Relaxed structures: R-3c LaAlO3(11-20) on Fd-3m Ca2Nb2O7(110)

2 cells of LaAlO3(11-20) on 1 of Ca2Nb2O7(110), with [2-201] along [1-10]; the film is strained by −2.4% and −2.7% in the plane and +1.4% along its normal. The learned potential PET-MAD placed the film on the substrate, for up to three pairs of terminations. DFT then relaxed up to 6 Å on each side of the interface, with the rest of the substrate held and the rest of the film rigid, and the same atoms of each slab alone.

The interface (28 Al, 20 Ca, 28 La, 20 Nb and 154 O atoms), relaxed in r2SCAN+rVV10:
250
Lattice="7.3645 0 0 0 10.415 0 0 0 53.76" pbc="T T F"
O 1.492 2.868 7.394
O 5.863 2.868 7.402
Nb 7.36 3.786 7.894
Ca 3.673 4.006 7.95
O 1.39 5.416 8.163
O 5.986 5.421 8.163
O 3.684 6.147 9.351
Ca 1.875 1.319 9.603
Ca 5.483 1.318 9.605
O 0 7.291 9.626
O 3.678 2.783 9.672
O 0.001 3.284 9.704
Nb 1.745 6.417 9.718
Nb 5.614 6.416 9.72
O 3.681 10.117 9.662
O 7.363 0.307 9.872
O 2.253 7.931 10.875
O 5.115 7.932 10.877
O 1.471 5.232 11.111
O 5.891 5.231 11.111
Nb 3.682 9.238 11.256
Ca 0.001 9.172 11.413
Nb 0 3.808 11.594
Ca 3.682 3.805 11.636
O 2.259 0.065 11.931
O 5.102 0.066 11.934
O 1.462 2.675 11.906
O 5.9 2.676 11.904
O 0 0.596 13.338
Nb 1.841 1.302 13.338
Nb 5.523 1.302 13.338
O 3.682 2.008 13.338
O 0 4.612 13.338
O 3.682 5.207 13.338
Ca 1.841 6.509 13.338
Ca 5.523 6.509 13.338
O 0 7.811 13.338
O 3.682 8.407 13.338
O 2.262 0 14.758
O 5.102 0 14.758
O 1.42 2.604 14.758
O 5.945 2.604 14.758
Nb 0 3.906 15.179
Ca 3.682 3.906 15.179
Ca 0 9.113 15.179
Nb 3.682 9.113 15.179
O 1.42 5.207 15.601
O 5.945 5.207 15.601
O 2.262 7.811 15.601
O 5.102 7.811 15.601
O 0 0 17.021
Ca 1.841 1.302 17.021
Ca 5.523 1.302 17.021
O 3.682 2.604 17.021
O 0 3.2 17.021
O 3.682 5.803 17.021
Nb 1.841 6.509 17.021
Nb 5.523 6.509 17.021
O 0 7.215 17.021
O 3.682 9.819 17.021
O 1.42 5.207 18.44
O 5.945 5.207 18.44
O 2.262 7.811 18.44
O 5.102 7.811 18.44
Nb 0 3.906 18.862
Ca 3.682 3.906 18.862
Ca 0 9.113 18.862
Nb 3.682 9.113 18.862
O 2.262 0 19.283
O 5.102 0 19.283
O 1.42 2.604 19.283
O 5.945 2.604 19.283
O 3.689 5.288 20.619
Ca 1.893 6.65 20.62
Ca 5.492 6.632 20.614
O 7.347 0.642 20.683
Nb 1.788 1.226 20.674
Nb 5.424 1.275 20.669
O 3.669 2.065 20.679
O 7.351 4.688 20.678
O 0.004 7.882 20.746
O 3.689 8.487 20.705
O 2.267 0.073 22.124
O 5.107 0.07 22.124
O 1.433 2.658 22.115
O 5.914 2.663 22.119
Nb 7.359 3.827 22.402
Ca 3.669 3.935 22.369
Ca 7.359 9.166 22.689
O 1.496 5.294 22.762
O 5.883 5.3 22.809
Nb 3.684 9.307 22.885
O 2.272 7.998 23.238
O 5.117 8.012 23.284
O 7.358 0.376 24.114
Nb 1.782 6.372 24.218
Ca 5.516 1.429 24.331
O 3.662 2.8 24.28
O 0.012 3.634 24.319
O 3.693 5.978 24.336
Nb 5.6 6.401 24.255
Ca 1.837 1.408 24.369
O 0.02 7.195 24.412
O 3.678 10.206 24.45
O 1.625 5.389 25.825
O 5.734 5.524 25.948
Ca 3.701 3.965 26.019
Nb 0.013 3.911 26.238
O 5.962 2.743 26.504
O 1.317 2.704 26.635
O 3.648 2.522 27.947
O 0.08 5.063 27.908
O 0.068 0.245 27.956
O 3.632 7.379 27.978
La 5.551 1.324 28.65
La 5.537 6.433 28.74
O 5.525 9.041 28.754
La 1.851 1.308 28.859
La 1.848 6.437 29.004
O 1.861 9.045 29.02
O 5.524 3.902 29.083
Al 3.722 8.876 29.092
Al 7.345 9.259 29.085
Al 3.716 3.723 29.279
O 1.865 3.879 29.301
Al 7.357 3.947 29.309
O 3.786 0.085 30.091
O 7.284 7.625 30.067
O 7.282 2.38 30.19
O 3.775 5.338 30.191
O 7.3 5.054 30.646
O 3.784 7.919 30.597
O 7.29 10.191 30.608
O 3.787 2.693 30.679
O 1.855 1.246 31.607
O 1.849 6.491 31.6
Al 0.01 1.217 31.741
Al 3.698 1.254 31.742
La 1.863 3.847 31.845
La 5.533 3.857 31.843
Al 0.01 6.457 31.773
Al 3.7 6.501 31.752
La 1.856 9.086 31.751
La 5.531 9.078 31.799
O 5.536 1.235 31.944
O 5.54 6.482 31.93
O 0.103 7.83 33.049
O 3.604 10.308 33.05
O 0.095 2.61 33.066
O 3.61 5.117 33.067
O 0.126 0.013 33.201
O 3.593 2.493 33.217
O 0.121 5.23 33.212
O 3.589 7.709 33.2
O 5.537 3.865 34.354
O 5.537 9.072 34.354
La 1.853 1.26 34.51
La 5.536 1.261 34.485
Al 0.014 3.864 34.497
Al 3.696 3.863 34.497
La 1.853 6.468 34.51
La 5.536 6.468 34.485
Al 0.014 9.071 34.497
Al 3.696 9.071 34.497
O 1.855 3.861 34.639
O 1.855 9.069 34.639
O 3.789 2.523 35.81
O 7.291 5.203 35.812
O 3.789 7.73 35.81
O 7.291 10.411 35.812
O 7.287 2.6 35.895
O 3.787 5.127 35.896
O 7.287 7.807 35.895
O 3.787 10.334 35.896
O 1.855 1.261 37.066
O 1.855 6.469 37.066
Al 0.014 1.26 37.209
Al 3.696 1.26 37.209
La 1.853 3.864 37.197
La 5.535 3.864 37.222
Al 0.014 6.467 37.209
Al 3.696 6.467 37.209
La 1.853 9.072 37.197
La 5.535 9.071 37.222
O 5.537 1.258 37.351
O 5.537 6.465 37.351
O 3.609 2.6 38.524
O 0.107 5.126 38.523
O 3.609 7.807 38.524
O 0.107 10.334 38.523
O 0.105 2.523 38.608
O 3.605 5.204 38.607
O 0.105 7.73 38.608
O 3.605 10.411 38.607
O 5.537 3.865 39.778
O 5.537 9.072 39.778
La 1.853 1.26 39.934
La 5.536 1.261 39.909
Al 0.014 3.864 39.922
Al 3.696 3.863 39.921
La 1.853 6.468 39.934
La 5.536 6.468 39.909
Al 0.014 9.071 39.922
Al 3.696 9.071 39.921
O 1.855 3.861 40.063
O 1.855 9.069 40.063
O 3.787 0.011 41.212
O 7.288 2.508 41.212
O 3.787 5.218 41.212
O 7.288 7.715 41.212
O 3.774 2.605 41.323
O 7.305 5.122 41.324
O 3.774 7.812 41.323
O 7.305 10.329 41.324
O 1.856 1.26 42.519
O 1.856 6.467 42.519
Al 0.011 1.265 42.635
Al 3.701 1.255 42.634
La 1.853 3.865 42.595
La 5.535 3.865 42.628
Al 0.011 6.473 42.635
Al 3.701 6.462 42.634
La 1.853 9.073 42.595
La 5.535 9.073 42.628
O 5.538 1.258 42.746
O 5.538 6.466 42.746
O 0.08 2.671 43.796
O 3.631 5.055 43.794
O 0.08 7.879 43.796
O 3.631 10.263 43.794
O 0.071 0.021 44.178
O 3.643 2.498 44.179
O 0.071 5.229 44.178
O 3.643 7.706 44.179
Al 0.032 3.656 45.289
Al 3.679 4.072 45.289
Al 0.032 8.864 45.289
Al 3.679 9.279 45.289
La 1.854 1.262 45.448
La 5.535 1.262 45.379
O 5.538 3.865 45.38
La 1.854 6.469 45.448
La 5.535 6.469 45.379
O 5.538 9.073 45.38
O 1.854 3.862 45.538
O 1.854 9.07 45.538
O 3.722 0.314 46.411
O 7.35 2.204 46.41
O 3.722 5.521 46.411
O 7.35 7.412 46.41

The strained slab of R-3c LaAlO3(11-20) alone (28 Al, 28 La and 84 O atoms), relaxed in r2SCAN+rVV10:
140
Lattice="7.3645 0 0 0 10.415 0 0 0 32" pbc="T T F"
O 0.041 0.311 6.787
O 3.667 2.23 6.787
O 0.041 5.519 6.787
O 3.668 7.438 6.787
La 5.536 1.271 7.732
O 5.536 3.875 7.673
La 5.536 6.478 7.732
O 5.536 9.082 7.673
La 1.854 1.271 7.801
O 1.854 3.874 7.831
La 1.854 6.478 7.801
O 1.854 9.082 7.83
Al 3.714 3.666 7.909
Al 7.359 4.082 7.909
Al 3.713 8.874 7.909
Al 7.359 9.29 7.909
O 3.752 0.037 9.004
O 7.32 2.504 9.004
O 3.752 5.244 9.004
O 7.32 7.712 9.004
O 3.763 2.687 9.403
O 7.31 5.062 9.403
O 3.763 7.894 9.403
O 7.31 10.27 9.403
O 1.854 1.271 10.439
O 1.854 6.478 10.439
Al 0.019 1.26 10.565
Al 3.69 1.281 10.565
La 1.854 3.874 10.563
La 5.536 3.875 10.596
Al 0.019 6.468 10.565
Al 3.69 6.489 10.565
La 1.854 9.082 10.564
La 5.536 9.082 10.595
O 5.537 1.27 10.68
O 5.536 6.478 10.68
O 0.091 2.619 11.869
O 3.616 5.13 11.869
O 0.091 7.826 11.869
O 3.615 10.337 11.869
O 0.108 0.022 11.991
O 3.602 2.519 11.991
O 0.108 5.229 11.991
O 3.602 7.727 11.991
O 5.537 3.876 13.145
O 5.537 9.083 13.145
La 1.853 1.271 13.301
La 5.535 1.271 13.275
Al 0.013 3.874 13.288
Al 3.696 3.874 13.288
La 1.853 6.478 13.301
La 5.535 6.479 13.275
Al 0.013 9.082 13.288
Al 3.696 9.082 13.288
O 1.854 3.872 13.43
O 1.854 9.08 13.43
O 7.291 0.007 14.603
O 3.788 2.533 14.601
O 7.291 5.214 14.603
O 3.788 7.741 14.601
O 7.286 2.611 14.686
O 3.786 5.138 14.686
O 7.286 7.818 14.686
O 3.786 10.345 14.686
O 1.854 1.272 15.857
O 1.854 6.479 15.857
Al 0.013 1.271 16
Al 3.696 1.271 16
La 1.853 3.875 15.988
La 5.535 3.875 16.013
Al 0.013 6.478 16
Al 3.696 6.478 16
La 1.853 9.083 15.988
La 5.535 9.082 16.013
O 5.536 1.268 16.142
O 5.536 6.476 16.142
O 3.609 2.61 17.315
O 0.106 5.137 17.313
O 3.609 7.818 17.315
O 0.106 10.345 17.313
O 3.604 0.007 17.398
O 0.104 2.534 17.398
O 3.604 5.215 17.398
O 0.104 7.741 17.398
O 5.537 3.876 18.569
O 5.537 9.083 18.569
La 1.853 1.271 18.725
La 5.535 1.271 18.7
Al 0.013 3.874 18.712
Al 3.696 3.874 18.712
La 1.853 6.478 18.725
La 5.535 6.479 18.7
Al 0.013 9.082 18.712
Al 3.696 9.082 18.712
O 1.854 3.872 18.854
O 1.854 9.08 18.854
O 3.786 0.021 20.003
O 7.288 2.519 20.003
O 3.786 5.229 20.003
O 7.288 7.726 20.003
O 3.773 2.615 20.114
O 7.304 5.133 20.115
O 3.773 7.823 20.114
O 7.304 10.34 20.115
O 1.856 1.271 21.31
O 1.856 6.478 21.31
Al 0.011 1.276 21.426
Al 3.7 1.265 21.425
La 1.852 3.876 21.386
La 5.534 3.876 21.419
Al 0.011 6.484 21.426
Al 3.7 6.473 21.425
La 1.852 9.083 21.386
La 5.534 9.084 21.419
O 5.538 1.269 21.537
O 5.538 6.477 21.537
O 0.079 2.682 22.587
O 3.63 5.066 22.585
O 0.079 7.889 22.587
O 3.63 10.274 22.585
O 0.07 0.032 22.969
O 3.642 2.509 22.97
O 0.07 5.24 22.969
O 3.642 7.717 22.97
Al 0.031 3.667 24.079
Al 3.678 4.083 24.08
Al 0.031 8.874 24.079
Al 3.678 9.29 24.08
La 1.853 1.272 24.239
La 5.534 1.273 24.17
O 5.537 3.876 24.171
La 1.853 6.48 24.239
La 5.534 6.48 24.17
O 5.537 9.084 24.171
O 1.854 3.873 24.328
O 1.854 9.08 24.328
O 3.721 0.325 25.202
O 7.349 2.215 25.201
O 3.721 5.532 25.202
O 7.349 7.423 25.201
